Relaxed surfaces of DyAl3C3 (Pbca)

Miller indices refer to the conventional cell with roughly a = 6.8 Å, b = 5.9 Å, c = 17.2 Å. A slab's termination, or an adsorbate's site, needn't be the most stable one. Unless it was free, the lattice is the bulk crystal's, which may come from another functional.

A (010) slab (48 Al, 48 C and 16 Dy atoms), relaxed in r2SCAN+rVV10:
112
Lattice="6.8325 0 0 0 17.2336 0 0 0 28.2171" pbc="T T F"
C 2.572 4.312 7.817
C 5.988 4.305 7.817
Al 2.617 2.406 7.976
Al 5.947 2.395 7.977
Al 2.53 6.222 7.977
Al 6.033 6.211 7.976
C 4.282 1.521 8.684
C 0.864 1.661 8.704
Al 0.864 4.179 8.729
Al 4.28 4.438 8.729
C 4.28 6.956 8.704
C 0.865 7.096 8.684
Dy 6.009 8.648 9.626
Dy 2.556 8.716 9.628
Dy 5.973 17.134 9.628
Dy 2.593 17.202 9.626
Al 4.326 2.303 10.65
Al 0.91 6.314 10.65
Al 0.825 2.292 10.691
C 0.866 4.313 10.721
C 4.282 4.304 10.721
Al 4.241 6.325 10.691
C 0.852 10.001 10.723
C 4.262 10.367 10.716
C 0.845 15.483 10.716
C 4.268 15.85 10.723
Al 4.246 12.383 10.814
Al 0.83 13.467 10.814
C 6.001 1.502 11.603
C 2.564 1.631 11.609
C 5.98 6.985 11.609
C 2.585 7.115 11.603
Al 6.131 10.885 11.595
C 2.54 12.924 11.577
C 5.956 12.926 11.577
Al 2.715 14.965 11.595
Al 2.574 4.151 11.668
Al 5.99 4.466 11.668
Al 2.386 10.897 11.7
Al 5.802 14.954 11.7
Dy 4.278 0.081 12.644
Dy 0.861 8.535 12.644
Dy 4.271 8.704 12.617
Dy 0.855 17.146 12.617
Al 2.492 2.297 13.623
Al 6.079 2.317 13.566
C 2.576 4.306 13.644
C 5.992 4.31 13.644
Al 2.662 6.3 13.566
Al 5.909 6.319 13.623
C 5.978 10.372 13.634
Al 5.963 12.634 13.608
Al 2.547 13.216 13.608
C 2.562 15.478 13.634
C 2.543 10.123 13.655
C 5.959 15.727 13.655
C 0.873 1.507 14.562
C 4.27 1.755 14.583
Al 4.286 4.017 14.609
Al 0.87 4.6 14.609
C 0.854 6.862 14.583
C 4.29 7.11 14.562
Al 0.924 10.914 14.594
C 0.84 12.923 14.573
C 4.256 12.927 14.573
Al 4.34 14.936 14.594
Al 4.17 10.934 14.651
Al 0.754 14.917 14.651
Dy 5.977 0.087 15.6
Dy 2.561 8.529 15.6
Dy 5.971 8.698 15.573
Dy 2.555 17.152 15.573
Al 1.031 2.28 16.517
Al 4.447 6.337 16.517
Al 0.842 12.768 16.55
Al 4.258 13.083 16.55
Al 4.118 2.268 16.622
C 0.876 4.307 16.64
C 4.292 4.31 16.64
Al 0.702 6.348 16.622
C 4.247 10.119 16.614
C 0.852 10.248 16.609
C 4.269 15.602 16.609
C 0.831 15.731 16.614
Al 6.003 3.766 17.403
Al 2.587 4.851 17.403
C 2.565 1.384 17.494
C 5.987 1.75 17.502
C 2.571 6.867 17.502
C 5.981 7.233 17.494
Al 2.591 10.909 17.526
C 2.55 12.93 17.496
C 5.967 12.921 17.496
Al 6.008 14.942 17.526
Al 5.923 10.919 17.567
Al 2.506 14.931 17.567
Dy 4.24 0.031 18.592
Dy 0.86 0.099 18.589
Dy 4.276 8.518 18.589
Dy 0.823 8.585 18.592
C 5.967 10.138 19.533
C 2.552 10.278 19.513
Al 2.552 12.796 19.488
Al 5.968 13.054 19.488
C 5.969 15.573 19.513
C 2.551 15.713 19.533
Al 0.8 11.023 20.241
Al 4.302 11.012 20.24
Al 0.886 14.838 20.24
Al 4.216 14.828 20.241
C 0.844 12.929 20.4
C 4.26 12.922 20.4

A (001) slab (24 Al, 24 C and 8 Dy atoms), relaxed in r2SCAN+rVV10:
56
Lattice="5.9134 0 0 0 6.8325 0 0 0 32.6066" pbc="T T F"
Dy 1.631 0.66 7.973
Dy 4.587 2.757 7.973
C 5.544 0.923 9.123
C 2.587 2.493 9.123
C 5.364 4.173 9.542
C 2.408 6.076 9.542
Al 3.331 4.318 9.933
Al 0.375 5.931 9.933
Al 3.633 0.841 10.006
Al 0.677 2.576 10.006
Al 5.377 4.23 11.737
Al 2.42 6.019 11.737
C 3.483 0.871 11.997
C 0.527 2.546 11.997
C 3.408 4.291 11.978
C 0.451 5.958 11.978
Al 5.452 0.846 12.231
Al 2.495 2.57 12.231
Al 3.428 0.785 13.993
Al 0.471 2.632 13.993
Al 3.478 4.351 13.968
Al 0.521 5.897 13.968
C 5.426 0.845 14.616
C 2.469 2.571 14.616
C 5.422 4.281 14.781
C 2.465 5.968 14.781
Dy 1.466 0.852 16.275
Dy 4.423 2.564 16.275
Dy 1.491 4.269 16.331
Dy 4.447 5.98 16.331
C 3.448 0.864 17.826
C 0.491 2.552 17.826
C 3.444 4.262 17.991
C 0.488 5.987 17.991
Al 5.392 0.935 18.638
Al 2.436 2.481 18.638
Al 5.442 4.201 18.614
Al 2.485 6.048 18.614
Al 3.418 4.262 20.376
Al 0.462 5.987 20.376
C 5.462 0.875 20.628
C 2.506 2.542 20.628
C 5.387 4.287 20.609
C 2.43 5.962 20.609
Al 3.493 0.814 20.869
Al 0.536 2.603 20.869
Al 5.237 4.257 22.601
Al 2.28 5.992 22.601
Al 5.539 0.902 22.674
Al 2.582 2.515 22.674
C 3.506 0.757 23.064
C 0.549 2.659 23.064
C 3.326 4.34 23.484
C 0.37 5.909 23.484
Dy 1.326 4.076 24.633
Dy 4.283 6.173 24.633

A (011) slab (48 Al, 48 C and 16 Dy atoms), relaxed in r2SCAN+rVV10:
112
Lattice="6.8325 0 0 0 18.2199 0 0 0 26.4534" pbc="T T F"
C 0.852 11.521 7.618
C 4.269 12.244 7.876
Al 2.374 12.48 8.098
Al 6.163 12.48 8.099
Al 2.568 3.279 8.152
Al 5.973 3.278 8.155
C 0.855 2.338 8.608
C 4.27 2.31 8.587
C 2.563 5.128 8.649
C 5.978 5.126 8.656
Al 4.269 13.982 8.738
Dy 2.578 0.413 8.941
Dy 5.964 0.414 8.942
Al 0.851 14.969 8.869
Dy 4.27 10.293 9.061
Dy 0.853 9.971 9.198
Al 2.566 6.875 9.388
Al 5.975 6.873 9.395
C 2.487 14.137 9.407
C 6.048 14.14 9.415
Al 0.857 4.753 9.499
Al 4.268 4.786 9.512
C 0.854 16.874 9.472
C 4.271 17.078 9.565
Al 2.705 15.963 10.22
Al 5.836 15.967 10.23
C 0.856 7.518 10.281
C 4.27 7.499 10.29
C 5.976 10.862 10.649
Al 0.856 2.319 10.683
Al 4.269 2.318 10.672
C 2.564 10.861 10.652
Al 2.532 13.031 11.105
Al 6.007 13.019 11.1
C 2.557 1.455 11.426
C 5.984 1.455 11.425
C 0.858 4.195 11.415
C 4.267 4.189 11.415
Dy 2.58 8.63 11.811
Dy 5.961 8.631 11.821
Al 4.27 11.127 11.846
Dy 0.855 17.769 11.839
Al 0.854 11.116 11.864
Dy 4.271 17.838 11.888
Al 0.854 6.071 12.015
Al 4.271 6.065 12.027
C 0.851 13.048 12.228
C 4.272 13.067 12.19
C 2.569 15.997 12.247
Al 2.56 3.629 12.269
Al 5.981 3.631 12.252
C 5.972 16.021 12.272
Al 0.843 14.941 12.785
Al 4.28 14.95 12.797
C 2.562 6.554 13.118
C 5.979 6.561 13.112
C 0.853 9.74 13.341
C 4.27 9.747 13.335
Al 2.553 1.351 13.657
Al 5.989 1.359 13.668
C 0.861 0.28 14.182
C 4.263 0.304 14.207
C 5.981 3.253 14.225
Al 0.851 12.67 14.201
Al 4.273 12.672 14.184
C 2.561 3.234 14.264
Al 2.562 10.236 14.426
Al 5.978 10.23 14.439
Al 2.563 5.173 14.608
Al 5.979 5.185 14.59
Dy 0.871 7.67 14.632
Dy 4.253 7.671 14.642
Dy 2.561 16.683 14.566
Dy 5.978 16.752 14.615
C 2.565 12.112 15.038
C 5.975 12.106 15.038
C 0.848 14.846 15.029
C 4.275 14.846 15.027
Al 4.3 3.27 15.348
Al 0.826 3.282 15.354
C 0.856 5.439 15.804
C 4.269 5.44 15.802
Al 2.564 13.983 15.782
Al 5.976 13.982 15.77
Al 0.996 0.334 16.223
Al 4.128 0.338 16.233
C 2.563 8.802 16.163
C 5.977 8.782 16.172
Al 2.564 11.515 16.941
C 2.562 17.443 16.888
C 0.784 2.16 17.038
C 4.346 2.163 17.046
Al 5.976 11.548 16.954
C 5.979 17.646 16.981
Al 0.857 9.428 17.058
Al 4.266 9.426 17.065
Dy 5.979 6.33 17.256
Dy 2.562 6.007 17.393
Dy 0.869 15.887 17.511
Dy 4.254 15.888 17.513
Al 5.982 1.331 17.585
Al 2.563 2.318 17.715
C 0.854 11.174 17.797
C 4.269 11.173 17.805
C 5.978 13.963 17.845
C 2.562 13.991 17.866
Al 0.859 13.022 18.298
Al 4.265 13.022 18.302
Al 0.669 3.821 18.354
Al 4.458 3.82 18.355
C 2.563 4.057 18.578
C 5.98 4.78 18.835

A (110) slab (72 Al, 72 C and 24 Dy atoms), relaxed in r2SCAN+rVV10:
168
Lattice="9.0361 0 0 0 17.2336 0 0 0 29.1464" pbc="T T F"
C 0.461 12.926 7.708
Al 0.305 11.018 7.928
Al 0.644 14.831 7.916
C 2.234 10.391 8.21
Al 2.284 12.444 8.165
C 2.276 15.88 8.18
Dy 4.095 0.202 8.374
Dy 4.132 8.529 8.442
C 6.024 1.493 8.901
Al 6.047 4.732 8.916
C 6.052 6.783 8.947
C 6.209 12.953 8.88
Al 6.281 14.848 8.945
Al 6.294 11.079 9.106
C 7.95 4.309 9.171
C 8.072 10.226 9.215
Al 8.164 13.126 9.18
C 8.166 15.46 9.192
Al 7.656 2.439 9.264
Al 7.931 6.202 9.388
Dy 0.943 0.019 9.481
Dy 1.023 8.735 9.513
Al 2.896 14.95 9.827
C 2.906 7.261 9.935
C 2.969 12.926 9.939
C 2.912 1.719 9.981
Al 2.901 3.761 10.043
Al 3.021 10.901 10.024
C 4.886 10.11 10.225
C 4.865 15.605 10.206
Al 4.938 2.296 10.346
C 4.727 4.308 10.286
Al 4.646 6.321 10.348
Al 4.864 13.124 10.294
Dy 6.795 8.558 10.523
Dy 6.802 17.205 10.523
C 8.666 1.716 10.994
Al 8.688 4.072 11.009
C 8.757 7.081 10.977
Al 8.697 10.952 11.076
C 8.765 12.929 11.088
Al 8.799 14.912 11.085
Al 1.62 6.31 11.243
C 1.578 4.292 11.357
C 1.638 10.266 11.449
Al 1.654 12.793 11.417
C 1.627 15.72 11.393
Al 1.559 2.256 11.511
Dy 3.552 0.002 11.76
Dy 3.556 8.598 11.849
Al 5.527 10.939 12.143
C 5.469 1.533 12.186
Al 5.459 4.527 12.165
C 5.47 6.899 12.204
C 5.505 12.942 12.16
Al 5.526 14.952 12.153
Al 7.323 2.302 12.522
C 7.401 4.301 12.517
Al 7.467 6.286 12.524
C 7.431 10.167 12.511
Al 7.446 13.071 12.548
C 7.446 15.564 12.543
Dy 0.333 8.607 12.882
Dy 0.299 17.205 12.898
Al 2.234 4.581 13.236
Al 2.264 14.942 13.222
C 2.24 1.503 13.274
C 2.244 6.889 13.259
Al 2.284 10.939 13.33
C 2.284 12.941 13.28
Al 4.149 2.314 13.599
C 4.161 4.303 13.635
C 4.213 10.193 13.608
Al 4.219 13.065 13.65
C 4.214 15.587 13.622
Al 4.197 6.305 13.734
Dy 6.126 0.013 14
Dy 6.153 8.612 13.961
Al 8.118 10.929 14.349
C 8.062 1.657 14.379
Al 8.053 4.155 14.381
C 8.064 7.058 14.37
C 8.082 12.926 14.417
Al 8.035 14.923 14.45
Al 1.001 2.31 14.696
C 0.955 4.307 14.729
Al 0.918 6.305 14.798
C 0.972 10.175 14.777
Al 0.983 13.079 14.766
C 0.974 15.576 14.767
Dy 2.91 17.221 15.146
Dy 2.883 8.622 15.186
Al 4.839 10.928 15.412
C 4.822 1.647 15.524
Al 4.818 4.169 15.497
C 4.823 7.041 15.538
C 4.875 12.931 15.511
Al 4.887 14.919 15.547
Al 6.752 6.294 15.816
Al 6.772 2.292 15.925
C 6.752 4.293 15.866
C 6.792 10.345 15.888
Al 6.802 12.652 15.911
C 6.796 15.731 15.873
Dy 8.737 0.028 16.248
Dy 8.703 8.627 16.265
C 1.59 1.669 16.603
Al 1.59 4.163 16.599
C 1.605 7.067 16.635
Al 1.569 10.947 16.623
C 1.635 12.933 16.63
Al 1.713 14.932 16.625
C 3.566 10.335 16.942
Al 3.51 2.281 16.993
C 3.531 4.292 16.987
Al 3.509 6.295 17.004
Al 3.577 12.707 16.981
C 3.567 15.7 16.96
Dy 5.48 8.636 17.297
Dy 5.485 -0.002 17.387
Al 7.477 14.977 17.636
Al 7.382 4.441 17.729
C 7.398 6.967 17.697
C 7.409 1.514 17.753
C 7.458 12.941 17.79
Al 7.416 10.924 17.904
Al 0.237 2.322 18.061
C 0.271 4.305 18.058
Al 0.339 6.282 18.07
Al 0.348 13.162 18.137
C 0.279 10.153 18.17
C 0.37 15.518 18.152
Dy 2.234 0.029 18.624
Dy 2.241 8.675 18.623
Al 4.39 10.913 18.798
Al 4.098 14.937 18.801
C 4.171 1.629 18.941
Al 4.172 4.109 18.853
C 4.15 7.124 18.921
C 4.309 12.925 18.861
Al 6.015 6.332 19.122
Al 6.136 13.473 19.103
C 6.067 4.308 19.208
C 6.13 9.972 19.212
C 6.124 15.515 19.165
Al 6.14 2.283 19.32
Dy 8.013 8.498 19.633
Dy 8.094 17.214 19.665
Al 1.105 11.031 19.759
C 0.964 7.008 19.932
Al 1.38 14.795 19.882
C 0.87 1.773 19.955
Al 0.872 4.108 19.966
Al 2.742 6.154 20.04
C 1.086 12.925 19.975
Al 2.755 2.386 20.202
C 2.984 10.451 20.199
Al 2.989 12.502 20.23
C 3.012 15.741 20.246
C 2.827 4.281 20.266
Dy 4.904 8.705 20.705
Dy 4.941 17.031 20.772
C 6.802 6.842 20.937
C 6.76 1.353 20.966
Al 6.752 4.79 20.981
Al 8.393 2.402 21.23
Al 8.731 6.215 21.219
C 8.575 4.307 21.439
